Relaxed point defects in LiCs2Ge3As (P213)

Each is one defect in a periodic cell, named by the atoms that it adds and removes. Nearby atoms may have rearranged, and its site needn't be the most stable one. Unless it was free, the lattice is the bulk crystal's, which may come from another functional.

One Li vacancy (As16Cs32Ge48Li15, charge -1), relaxed in r2SCAN:
111
Lattice="9.5884 -9.5884 -9.5884 9.5884 9.5884 -9.5884 9.5884 -9.5884 9.5884" pbc="T T T"
Cs 14.391 -4.787 -14.343
Ge 20.097 -3.933 -13.452
As 13.525 -0.854 -13.523
Ge 15.314 0.915 -13.515
Li 12.045 -2.37 -12.009
Cs 16.761 -2.413 -12.025
Cs 12.015 2.365 -11.96
Cs 12.014 -7.222 -11.938
Li 16.73 -7.136 -11.935
As 15.271 -5.604 -10.462
Ge 20.036 -0.931 -10.505
Ge 18.256 0.86 -10.515
Ge 13.456 5.715 -10.451
Ge 13.436 -3.908 -10.42
Ge 23.034 -3.878 -10.442
Cs 19.144 -4.802 -9.575
Cs 14.378 -0.027 -9.592
Cs 9.58 4.813 -9.581
Cs 14.304 -9.52 -9.53
Cs 9.652 -4.881 -9.512
As 10.454 -8.721 -8.715
As 20.03 -8.738 -8.737
Ge 13.483 -5.763 -8.653
Ge 23.055 -5.662 -8.652
Ge 15.23 -3.88 -8.654
Ge 18.245 -0.919 -8.72
As 10.438 0.855 -8.739
Ge 13.469 3.931 -8.66
Cs 21.541 -11.952 -7.165
Cs 11.952 -11.93 -7.169
Cs 7.238 -7.168 -7.225
Cs 16.784 -7.17 -7.227
Li 21.527 -7.242 -7.237
Li 16.813 -2.456 -7.153
Cs 11.959 -2.389 -7.175
Li 11.94 2.351 -7.246
Li 7.248 7.152 -7.153
Li 16.804 -12.006 -7.129
Li 7.247 -2.451 -7.136
Ge 10.531 -5.712 -5.753
Ge 24.886 -10.457 -5.716
Ge 15.263 -10.417 -5.742
Ge 23.108 -8.661 -5.707
Ge 13.411 -8.646 -5.709
Ge 20.107 -5.717 -5.655
Ge 15.303 -0.859 -5.717
Ge 13.518 0.929 -5.716
Ge 10.527 3.877 -5.66
As 18.319 -13.524 -5.647
As 8.723 -3.92 -5.617
As 18.329 -3.942 -5.645
As 8.739 5.643 -5.646
Cs 9.652 -9.534 -4.869
Cs 14.391 -14.343 -4.785
Cs 19.145 -9.591 -4.802
Cs 4.833 -4.788 -4.783
Cs 14.34 -4.838 -4.836
Cs 9.599 -0.035 -4.803
Ge 15.284 -8.646 -3.956
Ge 20.089 -13.512 -3.862
As 13.559 -10.453 -3.915
Ge 8.755 -5.742 -3.906
Ge 18.317 -5.72 -3.871
Ge 10.524 -3.951 -3.886
Ge 20.104 -3.931 -3.867
As 3.942 -0.85 -3.942
As 13.529 -0.848 -3.94
Ge 5.725 0.92 -3.933
Ge 15.306 0.931 -3.932
Ge 8.733 3.854 -3.881
Li 12.04 -11.932 -2.45
Li 12.021 -2.368 -2.459
Cs 16.752 -12.009 -2.426
Cs 12.006 -7.22 -2.397
Li 16.715 -7.155 -2.37
Li 7.166 -7.128 -2.369
Cs 7.161 -2.415 -2.428
Cs 16.744 -2.427 -2.438
Li 2.434 -2.338 -2.433
Cs 12.015 2.366 -2.37
Li 16.743 -16.741 -2.338
Ge 20.034 -10.518 -0.921
Ge 18.255 -8.722 -0.932
As 5.651 -5.646 -0.854
Ge 13.455 -3.873 -0.857
Ge 10.454 -0.932 -0.92
Ge 20.035 -0.925 -0.909
Ge 8.671 0.86 -0.929
Ge 18.264 0.859 -0.922
As 15.233 -15.233 -0.85
As 15.234 -5.646 -0.848
Cs 14.374 -9.58 -0.033
Cs 9.581 -4.801 -0.021
Cs 14.401 0.003 -0.003
Ge 15.244 -13.452 0.922
Ge 18.244 -10.506 0.861
As 10.44 -8.736 0.854
Ge 13.46 -5.661 0.93
Ge 5.66 -3.86 0.917
Ge 15.242 -3.87 0.93
Ge 8.659 -0.922 0.86
Ge 18.249 -0.914 0.86
Cs 11.955 -11.951 2.423
Cs 7.217 -7.162 2.36
Li 11.933 -7.235 2.351
Cs 16.807 -7.165 2.36
Ge 15.296 -10.447 3.858
Ge 13.517 -8.654 3.877
Ge 10.513 -5.707 3.934
Cs 9.594 -9.592 4.817
Ge 8.72 -5.717 5.715
